Relaxed point defects in Sr2Sb2O5 (P21/m)

Each is one defect in a periodic cell, named by the atoms that it adds and removes. Nearby atoms may have rearranged, and its site needn't be the most stable one. Unless it was free, the lattice is the bulk crystal's, which may come from another functional.

Sb in place of one O atom (O29Sb13Sr12, charge -2, atomic moments summing to 0.5 μB), loosely relaxed in r2SCAN:
54
Lattice="-7.3233 -6.0927 0.038 1.8863 -6.0927 -7.3954 5.4371 -6.0927 7.3573" pbc="T T T"
Sr -4.844 -10.666 -6.234
Sr 0.199 -7.645 -4.935
O 2.413 -9.032 -4.47
O 2.24 -6.213 -4.41
O -5.09 -9.042 -4.328
Sb -3.725 -13.654 -3.963
Sb -3.727 -7.737 -3.826
Sb -1.289 -10.706 -3.72
O -0.157 -9.24 -3.098
O -0.74 -6.069 -3.102
O -0.106 -12.098 -3.035
Sr 1.208 -4.61 -2.637
Sr 1.905 -10.617 -2.504
Sb -3.191 -10.629 -1.816
O -3.026 -4.617 -1.793
O 4.458 -10.637 -1.72
Sr -0.545 -13.602 -1.112
Sr -0.641 -7.779 -1.142
O 1.451 -15.108 -0.57
O -6.004 -6.2 -0.58
O 1.321 -6.247 -0.615
O 1.269 -2.91 -0.649
O 1.63 -12.274 -0.537
O 1.558 -9.049 -0.542
Sb -4.683 -7.628 -0.358
Sb 2.773 -7.531 -0.377
Sb 2.825 -13.772 -0.25
Sb -2.872 -4.658 0.239
Sb 4.537 -10.589 0.266
O -1.454 -15.306 0.547
O 5.785 -12.046 0.535
O -1.524 -6.027 0.517
O -1.587 -3.217 0.502
O -1.156 -12.098 0.767
Sb -2.487 -10.671 0.777
O -1.146 -9.254 0.806
Sr 0.537 -4.559 1.062
Sr 0.892 -10.672 1.25
O -4.541 -7.555 1.685
O 2.939 -7.547 1.703
O 2.842 -13.81 1.778
Sr -1.68 -13.705 2.547
Sr -1.487 -7.6 2.564
O 0.597 -6.153 2.964
O 0.536 -12.312 3.162
O 0.665 -8.995 3.174
Sb 1.892 -7.509 3.442
Sb 3.422 -10.748 3.862
Sb -3.677 -10.571 3.979
O 4.658 -9.277 4.218
O -2.431 -12.023 4.322
O -2.36 -9.202 4.374
Sr -0.249 -10.662 4.888
Sr 4.668 -7.588 6.174

Sb in place of one Sr atom (O30Sb13Sr11, charge +3), loosely relaxed in r2SCAN:
54
Lattice="-7.3233 -6.0927 0.038 1.8863 -6.0927 -7.3954 5.4371 -6.0927 7.3573" pbc="T T T"
Sr 0.168 -7.67 -4.859
O -4.926 -11.987 -4.772
O -4.927 -9.324 -4.794
O 2.401 -8.811 -4.361
Sb -3.695 -13.458 -4.053
Sb -3.717 -7.862 -4.041
Sb -1.732 -10.656 -3.411
O -0.477 -12.075 -3.016
O -0.458 -9.251 -3.03
O -0.427 -6 -3.049
Sr 1.68 -10.677 -2.532
Sr 1.684 -4.545 -2.497
O -2.906 -10.65 -1.767
O -2.843 -4.576 -1.771
O 4.486 -10.72 -1.745
Sr -0.738 -13.647 -1.157
Sr -0.538 -7.626 -1.114
O -5.837 -8.793 -0.579
O 1.576 -6.207 -0.59
O 1.448 -12.522 -0.543
O 1.538 -9.093 -0.522
O 1.232 -15.43 -0.178
Sb 2.652 -13.97 -0.188
Sb 2.811 -7.659 -0.245
Sb -4.627 -7.358 -0.165
O -6.091 -5.92 -0.131
Sb 4.512 -10.676 0.212
Sb -2.808 -10.616 0.248
Sb -2.701 -4.583 0.247
O -1.327 -15.509 0.626
O -1.548 -12.064 0.575
O 5.995 -11.943 0.584
O -1.494 -9.232 0.553
O -1.379 -5.951 0.559
O -1.463 -3.121 0.552
Sb 0.29 -16.767 1.047
Sr 0.573 -10.702 1.145
Sr 0.69 -4.525 1.142
O 2.936 -13.715 1.76
O 2.932 -7.655 1.76
O -4.384 -7.6 1.784
Sr -1.781 -13.67 2.509
Sr -1.606 -7.597 2.523
O 0.562 -6.184 3.024
O 0.471 -12.523 3.051
O 0.514 -9.056 3.07
Sb 1.787 -7.628 3.424
Sb 3.727 -10.689 3.924
Sb -3.599 -10.645 3.986
O 5.009 -9.27 4.296
O -2.324 -12.055 4.373
O -2.354 -9.232 4.419
Sr -0.195 -10.692 4.842
Sr 4.74 -7.656 6.166

Sb in place of one Sr atom (O30Sb13Sr11, charge +2, atomic moments summing to 0.8 μB), loosely relaxed in r2SCAN:
54
Lattice="-7.3233 -6.0927 0.038 1.8863 -6.0927 -7.3954 5.4371 -6.0927 7.3573" pbc="T T T"
Sr 0.18 -7.659 -4.861
O 2.366 -6.003 -4.676
O -4.958 -9.22 -4.65
O 2.392 -8.887 -4.35
Sb -3.697 -13.533 -4.021
Sb -3.714 -7.787 -4.009
Sb -1.741 -10.659 -3.42
O -0.479 -12.074 -3.028
O -0.468 -9.254 -3.028
O -0.456 -6.002 -3.039
Sr 1.679 -10.672 -2.529
Sr 1.677 -4.558 -2.519
O -2.899 -10.657 -1.764
O 4.478 -10.702 -1.751
O -2.86 -4.575 -1.76
Sr -0.693 -13.664 -1.155
Sr -0.556 -7.628 -1.116
O 1.461 -12.435 -0.556
O 1.559 -6.212 -0.587
O 1.489 -2.787 -0.617
O 1.523 -9.076 -0.529
O 1.296 -15.313 -0.312
O -6.035 -6.022 -0.267
Sb 2.683 -13.88 -0.212
Sb 2.807 -7.654 -0.249
Sb -4.613 -7.438 -0.188
Sb 4.55 -10.676 0.218
Sb -2.8 -10.632 0.25
Sb -2.721 -4.581 0.258
O -1.33 -15.478 0.612
O -1.531 -12.072 0.569
O 5.99 -11.973 0.573
O -1.488 -9.244 0.556
O -1.399 -5.958 0.56
O -1.463 -3.133 0.555
Sb 0.391 -16.764 1.072
Sr 0.584 -10.695 1.148
Sr 0.676 -4.535 1.136
O 2.92 -13.686 1.759
O -4.404 -7.627 1.783
O 2.925 -7.647 1.758
Sr -1.746 -13.683 2.512
Sr -1.625 -7.601 2.518
O 0.548 -6.188 3.024
O 0.471 -12.443 3.063
O 0.508 -9.045 3.062
Sb 1.782 -7.624 3.423
Sb 3.705 -10.687 3.932
Sb -3.619 -10.649 3.981
O 4.981 -9.268 4.298
O -2.349 -12.061 4.361
O -2.37 -9.233 4.39
Sr -0.213 -10.679 4.86
Sr 4.767 -7.65 6.179

One interstitial O atom (O61Sb24Sr24, charge -2), relaxed in r2SCAN:
109
Lattice="0 -12.1855 0 9.2096 -6.0927 -7.4334 3.5508 0 14.7527" pbc="T T T"
Sr 7.538 -13.687 -4.904
Sr 7.537 -7.633 -4.905
O 9.711 -15.122 -4.384
O 9.71 -12.303 -4.409
O 9.709 -9.018 -4.409
O 9.71 -6.2 -4.384
Sb 5.56 -10.662 -3.454
Sb 5.557 -4.568 -3.474
O 6.826 -15.342 -3.081
O 6.826 -12.073 -3.073
O 6.823 -9.248 -3.074
O 6.827 -5.978 -3.082
Sr 8.987 -16.754 -2.551
Sr 9.063 -10.661 -2.543
O 4.43 -10.662 -1.778
O 4.446 -4.569 -1.807
Sr 6.702 -13.708 -1.181
Sr 6.701 -7.615 -1.181
O 8.796 -15.12 -0.601
O 1.468 -12.282 -0.567
O 8.757 -12.316 -0.619
O 1.468 -9.042 -0.565
O 8.756 -9.007 -0.618
O 1.475 -6.209 -0.565
O 8.796 -6.203 -0.603
O 1.474 -2.929 -0.565
Sb 2.756 -13.701 -0.277
Sb 10.086 -13.691 -0.317
Sb 2.755 -7.623 -0.275
Sb 10.085 -7.633 -0.316
Sb 4.55 -10.66 0.227
Sb 4.532 -4.567 0.202
O 5.841 -12.071 0.52
O 5.842 -9.25 0.52
O 5.829 -5.975 0.513
O 5.83 -3.161 0.514
Sr 0.597 -10.662 1.147
Sr 7.962 -10.662 1.099
Sr 0.567 -4.568 1.112
Sr 7.928 -4.569 1.096
O 10.2 -13.683 1.697
O 2.887 -7.644 1.735
O 10.2 -7.635 1.698
O 2.887 -1.491 1.734
Sr 5.659 -13.721 2.475
Sr 5.658 -7.6 2.474
O 7.83 -15.127 2.991
O 7.786 -12.316 2.979
O 7.785 -9.007 2.977
O 7.829 -6.195 2.991
Sb 9.082 -13.694 3.378
Sb 1.773 -7.613 3.413
Sb 9.08 -7.629 3.377
Sb 1.773 -1.524 3.413
Sb 11.057 -10.658 3.791
Sb 10.991 -16.752 3.885
Sb 3.682 -10.66 3.917
Sb 3.641 -4.563 3.906
O 4.955 -12.065 4.27
O 4.956 -9.256 4.27
O 4.936 -5.981 4.276
O 4.94 -3.15 4.28
Sr 7.196 -10.66 4.84
Sr 7.058 -4.567 4.833
O 2.475 -4.564 5.485
O 9.895 -16.752 5.585
O 2.576 -10.665 5.606
O 9.765 -10.658 5.65
Sr 4.836 -13.682 6.168
Sr 12.107 -13.723 6.217
Sr 4.837 -7.639 6.165
Sr 12.106 -7.596 6.216
O 6.916 -12.294 6.794
O 6.916 -9.027 6.795
O 6.925 -6.201 6.794
O 6.924 -2.936 6.795
Sb 8.207 -13.706 7.099
Sb 8.207 -7.615 7.1
Sb 2.668 -10.661 7.63
Sb 9.944 -10.658 7.6
Sb 9.958 -4.565 7.598
O 3.943 -6.041 7.651
Sb 2.672 -4.569 7.743
O 3.943 -3.096 7.655
O 11.257 -15.353 7.934
O 3.942 -12.083 7.936
O 11.257 -12.076 7.918
O 3.942 -9.239 7.934
O 11.258 -9.243 7.917
O 11.254 -5.966 7.933
Sr 6.02 -10.661 8.496
Sr 5.877 -4.569 8.471
O 8.327 -13.697 9.113
O 8.328 -7.622 9.114
O 3.299 -4.572 9.735
Sr 3.699 -7.41 9.853
Sr 3.703 -1.724 9.854
O 5.926 -12.299 10.395
O 5.928 -9.027 10.394
O 5.934 -6.209 10.386
O 5.936 -2.932 10.386
Sb 7.191 -13.705 10.776
Sb 7.191 -7.62 10.776
O 3.039 -12.082 11.687
O 3.04 -9.238 11.688
O 2.938 -6.027 11.915
O 2.939 -3.104 11.912
Sr 5.173 -10.661 12.195
Sr 5.057 -4.568 12.151
